Relaxed structures from a DFT study of Ruddlesden-Popper Sr3Ti2O7; (001) film clamped to the lattice of LaNiO3

They can include metastable forms, forms that only their symmetry keeps from distorting, and reference structures, such as a clean host or a free molecule. Many lattices were held, and may come from another functional. Learned potentials proposed many of the starting structures, and made any amorphous part.

A crystal, started in the Ruddlesden–Popper n = 2 structure (Sr3Ti2O7), loosely relaxed in PBEsol while clamped as a (001) film:
{"group": "Aea2", "cell": {"a": 5.368, "b": 5.368, "c": 20.626}, "sites": [["O", "4a", 0, 0, 0.3112], ["O", "4a", 0, 0, 0.5046], ["O", "4a", 0, 0, 0.698], ["O", "8b", 0.2267, 0.2733, 0.4086], ["O", "8b", 0.2293, 0.2706, 0.6006], ["Sr", "4a", 0, 0, 0.0047], ["Sr", "4a", 0, 0, 0.1904], ["Sr", "4a", 0, 0, 0.8186], ["Ti", "4a", 0, 0, 0.4072], ["Ti", "4a", 0, 0, 0.6019]]}

A crystal, started in the Ruddlesden–Popper n = 2 structure (Sr3Ti2O7), relaxed in PBEsol while clamped as a (001) film:
{"group": "Ccce", "origin": 2, "cell": {"a": 5.368, "b": 20.652, "c": 5.368}, "sites": [["O", "4b", 0, 0.25, 0.75], ["O", "8f", 0, 0.0568, 0.75], ["O", "16i", 0.2231, 0.1541, 0.4732], ["Sr", "4a", 0, 0.25, 0.25], ["Sr", "8f", 0, 0.0639, 0.25], ["Ti", "8f", 0, 0.1528, 0.75]]}

A crystal, started in the Ruddlesden–Popper n = 2 structure (Sr3Ti2O7), relaxed in r2SCAN+rVV10 while clamped as a (001) film:
{"group": "Ccce", "origin": 2, "cell": {"a": 5.382, "b": 20.652, "c": 5.382}, "sites": [["O", "4b", 0, 0.25, 0.75], ["O", "8f", 0, 0.0568, 0.75], ["O", "16i", 0.231, 0.1541, 0.481], ["Sr", "4a", 0, 0.25, 0.25], ["Sr", "8f", 0, 0.0641, 0.25], ["Ti", "8f", 0, 0.1528, 0.75]]}

A crystal, started in the Ruddlesden–Popper n = 2 structure (Sr3Ti2O7), relaxed in LDA while clamped as a (001) film:
{"group": "Ccce", "origin": 2, "cell": {"a": 5.316, "b": 20.48, "c": 5.316}, "sites": [["O", "4b", 0, 0.25, 0.75], ["O", "8f", 0, 0.0567, 0.75], ["O", "16i", 0.22, 0.1542, 0.47], ["Sr", "4a", 0, 0.25, 0.25], ["Sr", "8f", 0, 0.0637, 0.25], ["Ti", "8f", 0, 0.1529, 0.75]]}
